Relaxed point defects in Ba2In2Si3O10S (Pca21)

Each is one defect in a periodic cell, named by the atoms that it adds and removes. Nearby atoms may have rearranged, and its site needn't be the most stable one. Unless it was free, the lattice is the bulk crystal's, which may come from another functional.

Ba in place of one O atom (Ba17In16O79S8Si24, charge +2), loosely relaxed in r2SCAN:
144
Lattice="0 5.3066 -8.8117 0 -5.3066 -8.8117 -23.1236 0 0" pbc="T T T"
S -15.067 -0.038 -16.122
S -3.515 0.005 -16.027
O -20.642 -0.402 -14.909
O -9.114 0.398 -14.726
Ba -17.766 0.641 -14.563
Ba -6.476 -0.699 -14.484
O -0.153 1.211 -14.273
O -11.818 -1.307 -14.041
O -8.825 -2.412 -13.559
Ba -13.675 0.631 -13.254
Ba -2.234 -0.635 -13.19
In -21.554 0.577 -13.209
In -10.086 -0.67 -13.016
Si -16.192 -2.025 -12.752
O -16.187 -0.424 -12.739
O -4.683 0.442 -12.732
Si -4.749 2.031 -12.709
O -17.651 -2.72 -12.621
O -17.689 2.562 -12.514
O -6.16 2.76 -12.422
O -11.196 0.93 -12.308
O -6.105 -2.419 -12.168
O -22.859 -0.773 -12.249
In -19.589 2.926 -11.754
In -19.519 -2.375 -11.722
In -8.096 -2.885 -11.565
O -3.555 -2.759 -11.593
S -8.025 -0.015 -11.641
S -19.683 0.128 -11.645
In -8.103 2.405 -11.599
O -21.792 2.557 -11.556
O -15.31 2.826 -11.507
O -12.74 -2.57 -11.371
O -15.325 -2.527 -11.418
O -3.784 2.576 -11.437
O -1.269 2.838 -11.363
O -12.744 2.695 -11.344
O -10.124 -2.169 -11.173
O -10.128 3.125 -11.152
Si -11.294 -3.32 -11.098
O -1.018 -2.705 -11.085
Si -11.289 1.965 -11.076
O -21.611 -2.785 -10.868
Si -22.825 -1.675 -10.929
Si -22.935 3.457 -10.875
Si -14.037 3.28 -10.558
Si -2.451 -3.233 -10.467
Si -14.022 -2.022 -10.532
Si -2.51 2.101 -10.524
O -14.006 -0.424 -10.362
O -2.375 0.515 -10.371
Ba -16.663 0.712 -10.181
Ba -5.267 -0.742 -10.104
O -18.786 -2.962 -9.879
O -11.279 -4.049 -9.656
O -19.039 2.613 -9.716
O -7.526 -2.558 -9.559
O -11.295 1.246 -9.628
O -7.496 2.767 -9.603
O -22.914 -0.876 -9.547
O -22.892 3.656 -9.296
O -14.146 -2.914 -9.188
O -2.764 -2.313 -9.175
O -14.285 2.385 -9.223
O -2.686 2.884 -9.118
Ba -20.67 -4.84 -8.781
Ba -9.448 -0.655 -8.795
Ba -9.43 4.661 -8.799
In -13.019 -4.701 -8.654
Ba -20.898 0.74 -8.711
Si -18.226 -2.175 -8.564
O -18.402 -0.596 -8.557
In -1.568 -0.506 -8.554
In -13.048 0.625 -8.634
In -1.547 4.612 -8.549
O -6.871 -4.893 -8.283
Si -6.87 -3.294 -8.266
O -6.872 0.41 -8.337
Si -6.866 2.006 -8.307
Si -18.406 3.224 -8.339
O -18.297 4.816 -8.334
O -0.248 -4.446 -8.225
O -16.793 -2.809 -8.21
O -5.425 2.733 -8.078
O -5.437 -2.566 -8.01
O -17.053 2.427 -7.951
O -11.911 -0.95 -7.876
O -11.873 4.353 -7.903
O -19.176 -2.921 -7.377
In -14.974 -2.409 -7.258
S -15.119 0.024 -7.282
O -0.305 0.635 -7.269
O -21.775 -2.781 -7.186
In -3.514 -2.847 -7.204
S -3.595 -0.044 -7.182
In -3.589 2.407 -7.169
O -19.533 2.742 -7.181
In -15.049 2.838 -7.248
Si -0.163 -3.477 -6.961
O -7.797 -2.823 -6.972
O -7.767 2.484 -6.997
O -10.368 -2.748 -6.91
O -1.289 -2.273 -6.923
O -10.336 2.574 -6.911
O -12.969 2.145 -6.821
O -12.986 -3.154 -6.749
Si -11.826 -2.003 -6.659
O -22.078 2.728 -6.687
Si -11.812 3.296 -6.686
O -1.568 2.986 -6.582
Si -20.343 -2.279 -6.491
O -20.375 -0.689 -6.459
Si -0.337 1.951 -6.31
Si -9.095 -3.313 -6.076
Si -9.06 2 -6.087
Si -20.661 3.286 -6.095
O -9.099 0.403 -5.923
Ba -17.96 0.718 -5.79
Ba -6.539 -0.728 -5.716
O -15.647 -2.777 -5.285
Ba -22.599 -1.041 -5.276
O -4.078 -2.518 -5.191
O -11.825 -1.292 -5.206
O -15.476 2.573 -5.214
O -4.293 2.803 -5.237
O -20.349 -2.946 -5.011
O -0.38 1.356 -4.771
O -8.888 -2.408 -4.743
O -20.407 2.548 -4.719
Ba -13.687 0.649 -4.437
In -10.095 -0.654 -4.195
Ba -2.652 -0.516 -4.155
Si -16.26 -2.017 -3.983
O -16.296 -0.42 -4.01
O -4.885 0.519 -3.859
Si -4.782 2.119 -3.85
O -11.203 0.957 -3.523
S -19.974 0.036 -3.117
In -22.532 0.801 -2.851
S -8.024 -0.013 -2.842
O -13.977 -0.43 -1.583
O -2.446 0.468 -1.514
Ba -16.605 0.617 -1.398
Ba -5.35 -0.731 -1.248

Ba in place of one O atom (Ba17In16O79S8Si24, charge +4), loosely relaxed in r2SCAN:
144
Lattice="0 5.3066 -8.8117 0 -5.3066 -8.8117 -23.1236 0 0" pbc="T T T"
S -15.07 -0.01 -16.088
S -3.561 -0.018 -16.118
O -20.576 -0.284 -14.999
O -9.136 0.39 -14.762
Ba -6.551 -0.716 -14.565
Ba -17.678 0.699 -14.648
O -11.854 -1.286 -14.027
O -0.195 1.584 -13.974
O -8.882 -2.422 -13.572
Ba -2.335 -0.67 -13.262
In -21.576 0.522 -13.311
Ba -13.67 0.625 -13.219
In -10.109 -0.655 -13.028
O -4.666 0.47 -12.879
Si -4.639 2.059 -12.783
O -17.753 2.718 -12.753
O -16.334 -0.451 -12.676
Si -16.226 -2.044 -12.639
O -22.925 -0.717 -12.396
O -6.16 -2.452 -12.31
O -11.239 0.916 -12.276
O -17.596 -2.868 -12.231
O -5.939 2.757 -12.133
S -19.583 0.155 -11.879
O -3.268 2.514 -11.835
S -8.036 0.004 -11.712
In -8.13 -2.935 -11.62
O -3.661 -2.854 -11.626
In -19.442 -2.282 -11.611
In -8.066 2.42 -11.619
In -19.452 2.826 -11.598
O -21.573 -2.836 -11.514
O -1.097 -2.722 -11.481
O -15.248 -2.476 -11.388
O -15.41 2.797 -11.434
O -12.707 -2.579 -11.31
O -12.816 2.676 -11.301
O -10.112 -2.173 -11.164
Si -22.849 -1.836 -11.243
O -10.159 3.131 -11.213
Si -11.263 -3.334 -11.066
Si -11.324 1.984 -11.071
Si -2.406 -3.334 -10.705
O -0.879 2.118 -10.729
Si -13.965 -2.003 -10.475
Si -2.505 1.909 -10.511
Si -14.105 3.266 -10.507
O -2.664 0.309 -10.414
O -21.499 2.234 -10.437
O -13.944 -0.409 -10.302
Ba -5.398 -0.746 -10.228
Ba -16.501 0.633 -10.08
O -18.534 2.462 -9.803
O -22.879 -1.21 -9.735
O -11.264 -4.055 -9.618
O -7.579 -2.574 -9.625
O -11.292 1.312 -9.598
Si -22.848 2.464 -9.595
O -7.583 2.73 -9.606
O -19.213 -2.554 -9.538
O -2.58 -2.607 -9.271
O -2.836 2.887 -9.254
O -22.985 4.031 -9.272
O -14.206 -2.921 -9.153
O -14.379 2.375 -9.164
Ba -20.914 -4.553 -8.751
In -1.583 -0.765 -8.82
Ba -9.472 -0.648 -8.847
Ba -20.594 0.251 -8.849
Ba -9.455 4.618 -8.823
In -1.654 4.892 -8.699
In -13.002 -4.687 -8.622
In -13.01 0.675 -8.579
O -18.47 4.882 -8.518
O -6.875 -4.93 -8.382
Si -6.887 -3.334 -8.369
Si -18.419 3.288 -8.406
O -6.881 0.389 -8.34
Si -6.932 1.985 -8.319
O -5.435 -2.6 -8.21
Si -18.332 -2.057 -8.237
O -18.224 -0.465 -8.221
O -23.106 1.494 -8.241
O -5.517 2.76 -8.082
O -16.973 -2.879 -8.029
O -11.918 -0.945 -7.87
O -11.911 4.329 -7.906
O -0.318 -4.329 -7.82
O -17.2 2.64 -7.573
O -19.866 2.837 -7.623
S -3.548 -0.037 -7.508
In -3.602 -2.859 -7.312
In -3.652 2.425 -7.298
In -14.981 -2.429 -7.222
S -15.091 0.011 -7.246
In -15.082 2.875 -7.164
O -7.754 -2.878 -7.026
O -19.337 -2.545 -6.951
O -21.939 -2.388 -6.951
O -7.842 2.451 -7.014
O -10.333 -2.706 -6.911
O -10.411 2.532 -6.897
O -12.961 -3.169 -6.766
O -1.483 -2.092 -6.825
O -13.034 2.171 -6.769
Si -0.27 -3.18 -6.709
Si -11.811 -2.003 -6.658
Si -11.849 3.306 -6.665
Si -0.285 1.971 -6.633
O -1.634 2.811 -6.579
O -22.116 2.896 -6.269
Si -20.57 3.419 -6.288
Si -9.063 -3.323 -6.113
Si -20.597 -1.948 -6.108
Si -9.124 1.974 -6.087
O -20.54 -0.338 -6.022
O -9.144 0.377 -5.92
Ba -6.615 -0.734 -5.775
Ba -17.739 0.733 -5.701
O -0.133 0.768 -5.511
O -4.275 -2.445 -5.358
O -4.249 2.749 -5.311
O -15.554 -2.77 -5.23
O -11.837 -1.315 -5.194
O -15.633 2.533 -5.147
O -19.924 2.635 -5.002
O -8.791 -2.419 -4.78
O -20.724 -2.696 -4.647
Ba -2.703 -0.427 -4.639
In -21.335 1.115 -4.601
Ba -13.638 0.652 -4.399
In -10.103 -0.693 -4.193
Si -16.235 -1.989 -3.975
O -4.915 0.477 -4.024
Si -4.839 2.074 -3.955
O -16.177 -0.392 -3.947
Ba -22.867 -1.579 -3.56
O -11.175 0.938 -3.484
S -8.003 -0.062 -2.878
S -20.089 -0.051 -2.813
O -2.257 0.36 -1.819
O -14.036 -0.444 -1.528
Ba -5.35 -0.777 -1.329
Ba -16.557 0.673 -1.344

Ba in place of one O atom (Ba17In16O79S8Si24, charge +3, atomic moments summing to 0.7 μB), loosely relaxed in r2SCAN:
144
Lattice="0 5.3066 -8.8117 0 -5.3066 -8.8117 -23.1236 0 0" pbc="T T T"
S -15.053 -0.036 -16.081
S -3.616 -0.001 -16.108
O -20.615 -0.323 -14.986
O -9.12 0.394 -14.761
Ba -6.517 -0.705 -14.575
Ba -17.726 0.67 -14.631
O -11.836 -1.28 -14.04
O -0.192 1.476 -13.993
O -8.881 -2.42 -13.573
Ba -2.281 -0.647 -13.258
In -21.539 0.486 -13.266
Ba -13.673 0.611 -13.209
In -10.102 -0.649 -13.03
O -4.669 0.474 -12.893
Si -4.661 2.064 -12.804
O -16.278 -0.453 -12.694
O -17.723 2.657 -12.731
Si -16.208 -2.048 -12.638
O -17.603 -2.841 -12.3
O -6.135 -2.439 -12.33
O -22.863 -0.781 -12.341
O -11.233 0.919 -12.271
O -5.958 2.755 -12.133
O -3.299 2.522 -11.876
S -19.54 0.135 -11.834
S -8.032 0 -11.715
In -8.114 -2.915 -11.629
O -3.629 -2.805 -11.625
In -19.452 -2.313 -11.595
In -8.064 2.421 -11.615
In -19.428 2.831 -11.568
O -1.062 -2.716 -11.362
O -15.404 2.781 -11.411
O -12.726 -2.589 -11.32
O -15.287 -2.47 -11.334
O -12.811 2.682 -11.287
O -21.503 -2.77 -11.163
O -10.121 -2.17 -11.172
O -10.157 3.134 -11.208
Si -11.273 -3.332 -11.076
Si -22.82 -1.816 -11.103
Si -11.322 1.985 -11.064
O -0.91 2.166 -10.844
Si -2.413 -3.302 -10.646
Si -2.517 1.931 -10.56
Si -13.973 -2.009 -10.462
O -21.494 2.218 -10.538
Si -14.106 3.263 -10.492
O -2.676 0.338 -10.41
O -13.933 -0.414 -10.295
Ba -5.347 -0.734 -10.236
Ba -16.532 0.616 -10.088
O -18.515 2.448 -9.754
Si -22.853 2.509 -9.737
O -11.275 -4.057 -9.631
O -19.039 -2.661 -9.56
O -7.595 -2.564 -9.629
O -22.933 -1.093 -9.643
O -11.292 1.304 -9.595
O -7.607 2.739 -9.601
O -22.974 4.078 -9.421
O -2.872 2.912 -9.316
O -2.636 -2.521 -9.245
O -14.181 -2.915 -9.13
O -14.367 2.373 -9.147
Ba -20.91 -4.58 -8.807
Ba -9.465 -0.646 -8.845
Ba -20.619 0.289 -8.805
Ba -9.449 4.64 -8.825
In -1.615 -0.69 -8.74
In -1.647 4.824 -8.668
In -13.014 -4.701 -8.628
In -13.017 0.666 -8.567
O -6.878 -4.914 -8.4
Si -6.886 -3.317 -8.376
O -6.881 0.403 -8.356
O -0.022 1.564 -8.41
O -18.453 4.856 -8.435
Si -6.929 1.999 -8.325
Si -18.414 3.262 -8.349
O -5.441 -2.58 -8.225
Si -18.295 -2.086 -8.225
O -18.23 -0.491 -8.221
O -5.52 2.781 -8.091
O -0.338 -4.35 -7.852
O -16.932 -2.887 -7.945
O -11.908 -0.95 -7.862
O -11.902 4.323 -7.915
O -19.85 2.788 -7.564
S -3.6 0.007 -7.476
O -17.196 2.615 -7.506
In -3.606 -2.868 -7.309
In -3.641 2.471 -7.321
In -14.959 -2.433 -7.194
S -15.092 0.007 -7.237
In -15.083 2.848 -7.14
O -7.742 -2.866 -7.022
O -19.348 -2.577 -6.984
O -7.824 2.452 -7.003
O -10.318 -2.709 -6.916
O -21.955 -2.441 -6.938
O -10.394 2.539 -6.906
O -12.94 -3.184 -6.755
O -1.51 -2.149 -6.779
Si -0.364 2.018 -6.813
O -13.013 2.157 -6.765
O -1.595 3.062 -6.84
Si -0.285 -3.235 -6.71
Si -11.798 -2.013 -6.654
Si -11.84 3.3 -6.673
O -22.153 2.833 -6.34
Si -20.619 3.378 -6.262
Si -9.047 -3.318 -6.112
Si -20.597 -1.98 -6.124
Si -9.113 1.977 -6.09
O -20.575 -0.376 -6.014
O -9.139 0.38 -5.924
O -0.502 0.732 -5.871
Ba -6.586 -0.716 -5.777
Ba -17.822 0.716 -5.659
O -4.334 -2.428 -5.38
O -4.186 2.759 -5.31
O -15.5 -2.774 -5.2
O -11.817 -1.324 -5.191
O -15.554 2.515 -5.108
O -20.039 2.616 -4.938
O -8.789 -2.418 -4.776
O -20.668 -2.763 -4.673
Ba -2.675 -0.414 -4.631
In -21.513 1.117 -4.52
Ba -13.653 0.615 -4.378
In -10.091 -0.684 -4.192
Si -16.226 -2.014 -3.957
O -4.895 0.5 -4.01
Si -4.794 2.096 -3.954
O -16.19 -0.416 -3.932
Ba -22.793 -1.605 -3.694
O -11.181 0.94 -3.495
S -19.868 -0.042 -2.852
S -8.005 -0.044 -2.879
O -2.351 0.394 -1.738
O -14.045 -0.447 -1.523
Ba -5.296 -0.755 -1.35
Ba -16.637 0.674 -1.331

Ba in place of one O atom (Ba17In16O79S8Si24, charge +1, atomic moments summing to 0.6 μB), loosely relaxed in r2SCAN:
144
Lattice="0 5.3066 -8.8117 0 -5.3066 -8.8117 -23.1236 0 0" pbc="T T T"
S -3.671 0.017 -16.179
S -15.07 -0.053 -16.053
O -20.533 -0.503 -14.676
O -9.106 0.421 -14.742
Ba -6.455 -0.642 -14.527
Ba -17.819 0.617 -14.513
O -0.153 0.866 -14.078
O -11.779 -1.319 -14.047
O -8.823 -2.395 -13.564
O -20.276 2.25 -13.65
Ba -2.133 -0.758 -13.255
Ba -13.674 0.534 -13.201
In -10.079 -0.64 -13.027
In -21.508 0.515 -12.985
O -4.685 0.514 -12.837
Si -4.789 2.102 -12.808
O -17.648 -2.69 -12.741
Si -16.179 -2.006 -12.697
O -16.184 -0.404 -12.666
O -17.659 2.578 -12.605
O -6.186 2.791 -12.36
O -11.208 0.946 -12.305
O -6.084 -2.402 -12.184
O -22.749 -0.874 -12.037
O -3.52 -2.691 -11.668
S -8.018 0.004 -11.675
In -19.506 2.842 -11.66
In -8.103 -2.849 -11.579
In -19.419 -2.425 -11.641
S -19.486 0.028 -11.584
In -8.143 2.433 -11.599
O -3.727 2.681 -11.644
O -1.173 2.671 -11.52
O -12.821 -2.603 -11.325
O -15.437 -2.505 -11.287
O -21.633 2.205 -11.272
O -12.831 2.664 -11.33
O -15.437 2.875 -11.29
O -10.176 -2.137 -11.195
O -10.19 3.163 -11.177
Si -22.8 3.366 -11.225
Si -11.334 -3.298 -11.085
O -0.978 -2.796 -11.071
Si -11.337 1.989 -11.082
Si -22.752 -1.884 -10.793
O -21.463 -2.899 -10.74
Si -2.499 2.125 -10.726
O -2.508 0.514 -10.616
Si -2.448 -3.205 -10.52
Si -14.083 -2.039 -10.456
Si -14.067 3.277 -10.463
O -14.018 -0.441 -10.298
Ba -5.266 -0.683 -10.182
Ba -16.658 0.658 -10.065
O -18.582 -2.876 -9.792
O -22.89 4.061 -9.765
O -11.301 -4.01 -9.632
O -7.634 -2.534 -9.558
O -11.319 1.273 -9.631
O -18.878 2.479 -9.628
O -7.638 2.754 -9.576
O -22.915 -1.123 -9.362
O -2.696 2.895 -9.326
O -2.732 -2.281 -9.211
O -14.225 -2.926 -9.106
O -14.269 2.382 -9.122
In -1.65 -0.319 -8.896
Ba -9.464 -0.612 -8.83
Ba -20.819 0.708 -8.817
Ba -9.442 4.72 -8.825
In -1.58 4.695 -8.797
Ba -20.833 -4.89 -8.703
In -13.02 -4.689 -8.596
In -13.044 0.622 -8.593
O -6.9 -4.868 -8.357
Si -18.261 -2.187 -8.357
O -6.903 0.394 -8.378
Si -6.877 -3.269 -8.319
O -18.399 -0.597 -8.33
Si -6.892 1.991 -8.347
O -5.423 2.677 -8.26
O -5.434 -2.534 -8.174
Si -18.401 3.164 -8.216
O -18.372 4.755 -8.219
O -0.308 -4.523 -8.017
O -11.912 -0.978 -7.897
O -0.381 1.138 -7.91
O -11.876 4.334 -7.905
O -16.902 -2.857 -7.793
O -17.048 2.414 -7.731
O -19.39 -2.915 -7.332
In -3.547 -2.866 -7.257
S -3.458 0.03 -7.278
In -3.594 2.536 -7.298
S -15.111 -0.001 -7.227
In -14.959 -2.441 -7.125
O -19.586 2.637 -7.12
In -15.019 2.813 -7.136
O -7.679 2.454 -6.955
O -1.585 3.41 -7.001
O -21.914 -2.886 -6.859
O -7.715 -2.827 -6.945
O -10.305 -2.709 -6.948
O -10.274 2.608 -6.948
O -12.907 2.104 -6.789
Si -0.266 -3.674 -6.673
O -12.923 -3.198 -6.749
Si -11.789 -2.02 -6.673
Si -0.511 2.242 -6.697
O -22.113 2.832 -6.652
Si -11.773 3.279 -6.69
O -1.469 -2.566 -6.58
Si -20.466 -2.331 -6.268
O -20.471 -0.735 -6.254
Si -9.051 -3.289 -6.09
Si -9.024 2.016 -6.094
Ba -22.965 -0.608 -6.035
Si -20.671 3.207 -5.996
O -9.107 0.42 -5.935
Ba -6.493 -0.667 -5.744
Ba -17.984 0.593 -5.713
O -4.295 -2.401 -5.335
O -1.003 1.575 -5.321
O -4.319 2.819 -5.327
O -11.797 -1.297 -5.228
O -15.392 -2.744 -5.088
O -15.289 2.639 -5.071
O -8.885 -2.389 -4.75
O -20.45 2.353 -4.64
Ba -13.689 0.578 -4.381
In -10.095 -0.622 -4.209
Ba -2.581 -0.449 -4.191
Si -16.211 -2.005 -3.892
O -16.23 -0.407 -3.941
O -4.852 0.555 -3.908
Si -4.759 2.154 -3.908
O -11.223 0.964 -3.496
In -21.844 0.756 -3.421
S -8.032 0.02 -2.871
S -19.48 -0.028 -2.758
O -2.575 0.499 -1.585
O -13.953 -0.435 -1.505
Ba -5.343 -0.704 -1.343
Ba -16.624 0.571 -1.241

Ba in place of one S atom (Ba17In16O80S7Si24, charge +2), loosely relaxed in r2SCAN:
144
Lattice="0 5.3066 -8.8117 0 -5.3066 -8.8117 -23.1236 0 0" pbc="T T T"
S -3.57 -0.084 -16.131
S -15.116 0.117 -16.14
Ba -17.859 0.887 -14.987
O -9.095 0.395 -14.751
O -20.526 -0.493 -14.744
Ba -6.384 -0.764 -14.563
O -0.227 1.206 -14.055
O -11.831 -1.168 -13.984
O -8.917 -2.414 -13.574
O -20.31 2.27 -13.628
Ba -2.257 -0.643 -13.255
Ba -13.631 0.79 -13.247
In -21.679 0.463 -13.086
In -10.037 -0.607 -12.994
O -16.276 -0.2 -12.781
Si -16.272 -1.816 -12.691
O -4.729 0.395 -12.745
Si -4.695 1.99 -12.717
O -6.19 -2.645 -12.595
O -17.768 2.621 -12.521
O -22.908 -1.044 -12.375
O -6.077 2.76 -12.36
O -17.771 -2.341 -12.349
O -11.221 0.939 -12.223
In -8.046 -2.91 -11.653
In -20.107 -2.224 -11.657
S -7.986 -0.02 -11.669
In -19.703 3.217 -11.729
Ba -18.48 0.315 -11.565
In -8.033 2.416 -11.63
O -3.631 2.473 -11.519
O -1.419 -2.711 -11.398
O -15.29 -2.231 -11.412
O -15.328 2.839 -11.43
O -3.969 -2.966 -11.325
O -12.718 -2.548 -11.307
O -1.062 2.353 -11.292
O -12.741 2.758 -11.277
O -21.972 -3.305 -11.248
O -21.507 2.08 -11.18
O -10.097 3.158 -11.188
Si -11.245 -3.293 -11.059
O -10.08 -2.159 -11.146
Si -23.061 -2.07 -11.133
Si -22.784 3.176 -11.088
Si -11.261 2.027 -11.037
Si -2.609 -3.381 -10.507
Si -13.955 -1.912 -10.478
Si -2.443 1.914 -10.526
Si -14.034 3.366 -10.508
O -2.499 0.319 -10.356
Ba -16.743 -4.449 -10.219
O -13.823 -0.332 -10.208
Ba -5.206 -0.762 -10.111
O -18.849 2.472 -9.847
O -19.146 -2.817 -9.703
O -7.405 -2.551 -9.679
O -22.951 -1.343 -9.687
Ba -16.106 0.793 -9.655
O -22.804 3.919 -9.651
O -11.267 -3.996 -9.602
O -11.212 1.384 -9.551
O -7.454 2.749 -9.631
O -14.243 -2.842 -9.178
O -2.65 2.809 -9.189
O -2.723 -2.502 -9.15
O -14.216 2.518 -9.116
Ba -21.044 -4.682 -8.891
O -18.444 -0.384 -8.866
Ba -9.346 -0.703 -8.804
Ba -21.114 0.612 -8.785
Ba -9.376 4.615 -8.804
In -1.492 4.592 -8.659
In -13.007 -4.599 -8.632
In -1.559 -0.703 -8.624
Si -18.459 -1.956 -8.517
O -18.421 4.82 -8.491
O -6.872 -4.905 -8.374
In -12.858 0.785 -8.45
Si -18.405 3.219 -8.442
Si -6.857 -3.31 -8.341
O -6.882 0.408 -8.327
Si -6.874 2.004 -8.303
O -17.001 -2.603 -8.143
O -5.466 -2.568 -7.956
O -5.462 2.734 -7.964
O -0.322 -4.459 -7.908
O -0.368 0.879 -7.887
O -17.006 2.56 -7.904
O -11.917 4.435 -7.857
O -11.844 -0.881 -7.815
O -19.521 2.711 -7.3
In -3.53 -2.956 -7.214
In -15.039 -2.344 -7.235
S -3.556 -0.068 -7.248
In -3.534 2.377 -7.206
O -7.902 -2.806 -7.135
O -19.326 -2.305 -7.126
O -7.891 2.514 -7.08
In -15.037 3.02 -7.127
S -14.965 0.087 -7.03
O -21.886 -2.677 -6.937
O -10.442 2.582 -6.87
O -22.032 2.747 -6.912
O -10.434 -2.773 -6.846
O -1.424 -2.255 -6.778
O -1.499 3.085 -6.774
Si -0.257 -3.39 -6.699
O -13.038 -3.053 -6.748
Si -0.345 1.947 -6.668
O -13.034 2.287 -6.688
Si -11.829 -1.947 -6.605
Si -11.829 3.417 -6.612
Si -20.654 3.221 -6.204
Si -9.088 -3.315 -6.115
Si -20.62 -2.064 -6.123
Si -9.118 2.008 -6.105
O -9.14 0.409 -5.952
O -20.711 -0.481 -5.885
Ba -6.387 -0.789 -5.745
Ba -17.952 0.929 -5.609
O -15.683 -2.69 -5.245
O -4.09 -2.595 -5.236
O -0.334 1.204 -5.232
O -15.689 2.671 -5.154
O -4 2.697 -5.16
O -11.845 -1.258 -5.142
O -20.409 2.286 -4.899
O -8.833 -2.417 -4.783
Ba -2.185 -0.742 -4.389
In -21.727 0.596 -4.255
Ba -13.652 0.712 -4.282
In -10.041 -0.633 -4.204
O -4.701 0.333 -4.004
Si -16.299 -1.978 -3.915
O -16.31 -0.376 -3.899
Si -4.753 1.928 -3.932
O -22.665 -1.123 -3.529
O -11.193 0.957 -3.462
S -8.002 -0.042 -2.852
S -19.548 0.226 -2.885
O -14.015 -0.343 -1.563
O -2.427 0.332 -1.57
Ba -5.195 -0.793 -1.352

Ba in place of one S atom (Ba17In16O80S7Si24, charge +4), loosely relaxed in r2SCAN:
144
Lattice="0 5.3066 -8.8117 0 -5.3066 -8.8117 -23.1236 0 0" pbc="T T T"
S -3.566 -0.005 -16.3
S -15.102 0.058 -16.093
Ba -17.798 0.859 -14.949
O -9.132 0.404 -14.782
Ba -6.447 -0.759 -14.599
O -20.45 -0.463 -14.353
O -0.373 1.103 -14.084
O -11.859 -1.178 -14.011
O -8.84 -2.404 -13.621
O -20.296 2.316 -13.566
Ba -2.403 -0.663 -13.312
Ba -13.603 0.76 -13.23
In -21.796 0.739 -13.086
In -10.047 -0.622 -13.031
O -4.735 0.426 -12.839
Si -4.708 2.022 -12.796
Si -16.404 -1.884 -12.653
O -16.526 -0.276 -12.698
O -6.085 2.787 -12.425
O -6.047 -2.541 -12.3
O -17.902 -2.42 -12.192
O -11.222 0.936 -12.243
O -17.732 2.373 -12.242
In -8.044 -2.878 -11.66
O -3.522 -2.731 -11.665
O -21.639 -0.922 -11.747
S -7.998 -0.024 -11.702
In -8.044 2.409 -11.681
Ba -18.867 0.02 -11.602
O -3.632 2.482 -11.584
In -19.648 3.063 -11.577
In -19.849 -2.938 -11.528
O -15.252 2.797 -11.507
O -15.359 -2.314 -11.45
O -1.03 -2.253 -11.397
O -1.059 2.329 -11.354
O -12.782 -2.576 -11.343
O -12.709 2.776 -11.281
O -10.13 -2.152 -11.22
O -21.546 2.015 -11.224
O -10.084 3.151 -11.192
Si -11.286 -3.292 -11.103
Si -11.243 2.019 -11.05
Si -22.805 3.155 -11.108
O -21.837 -3.374 -10.982
Si -22.642 -1.936 -10.849
Si -2.279 -3.13 -10.678
Si -2.457 1.939 -10.577
Si -14.021 -1.955 -10.51
Si -14.013 3.341 -10.521
O -13.93 -0.369 -10.269
O -2.474 0.355 -10.348
Ba -5.24 -0.769 -10.187
Ba -16.226 0.828 -9.875
O -7.515 -2.543 -9.658
O -7.474 2.77 -9.697
O -22.788 3.882 -9.674
O -11.296 -3.985 -9.639
O -19.256 -2.894 -9.568
O -11.24 1.356 -9.572
O -19.104 2.432 -9.638
O -22.766 -1.269 -9.39
O -2.592 -2.406 -9.257
O -2.616 2.888 -9.268
O -14.301 -2.887 -9.201
O -14.269 2.468 -9.156
O -18.51 -0.442 -8.942
Ba -21.047 -4.888 -8.777
Ba -9.373 -0.685 -8.822
Ba -9.388 4.629 -8.836
In -1.534 4.719 -8.82
In -12.998 -4.609 -8.631
In -1.529 -0.604 -8.592
Ba -21.126 0.727 -8.599
Si -18.466 -1.984 -8.473
In -12.917 0.756 -8.52
O -18.435 4.81 -8.46
O -6.884 -4.889 -8.386
Si -6.884 -3.292 -8.358
O -6.873 0.417 -8.393
Si -6.884 2.012 -8.38
Si -18.459 3.217 -8.333
O -17.019 -2.645 -8.165
O -5.465 -2.541 -8.075
O -5.465 2.756 -8.09
O -0.3 -4.472 -7.93
O -11.918 -0.905 -7.863
O -17.056 2.5 -7.947
O -11.945 4.391 -7.895
O -0.353 0.997 -7.788
In -3.541 -2.879 -7.324
S -3.537 -0.03 -7.26
In -3.563 2.429 -7.309
In -15.049 -2.359 -7.238
O -7.862 -2.8 -7.095
S -15.069 0.073 -7.141
O -7.895 2.509 -7.144
O -19.494 2.825 -7.059
In -15.081 2.946 -7.139
O -19.286 -2.236 -7.037
O -10.436 -2.752 -6.896
O -10.458 2.569 -6.866
O -13.063 -3.07 -6.756
O -21.854 -2.825 -6.828
O -1.404 -2.245 -6.789
Si -0.294 -3.417 -6.721
O -13.076 2.261 -6.701
O -22.049 2.933 -6.728
O -1.566 3.158 -6.733
Si -11.844 -1.954 -6.642
Si -0.38 2.077 -6.587
Si -11.856 3.39 -6.634
Si -9.101 -3.306 -6.136
Si -20.627 -2.059 -6.093
Si -9.107 2.007 -6.143
O -9.134 0.409 -5.985
Si -20.654 3.286 -5.975
O -20.824 -0.474 -5.937
Ba -6.412 -0.734 -5.776
Ba -17.874 0.752 -5.758
O -15.858 -2.747 -5.279
O -4.096 -2.562 -5.314
O -4.224 2.782 -5.336
O -11.862 -1.259 -5.182
O -15.944 2.643 -5.182
O -0.373 1.345 -5.134
O -8.878 -2.411 -4.798
O -20.473 2.256 -4.732
Ba -2.259 -0.717 -4.41
In -21.814 0.526 -4.294
Ba -13.657 0.646 -4.341
In -10.051 -0.623 -4.239
O -4.655 0.439 -3.96
Si -4.679 2.036 -3.955
Si -16.357 -2.088 -3.875
O -16.463 -0.493 -3.875
O -22.672 -1.182 -3.574
O -11.239 0.945 -3.498
S -19.481 0.019 -3.064
S -8.017 -0.003 -2.906
O -2.026 0.587 -1.793
O -14.056 -0.37 -1.554
Ba -5.315 -0.762 -1.415
Ba -16.606 0.724 -1.327
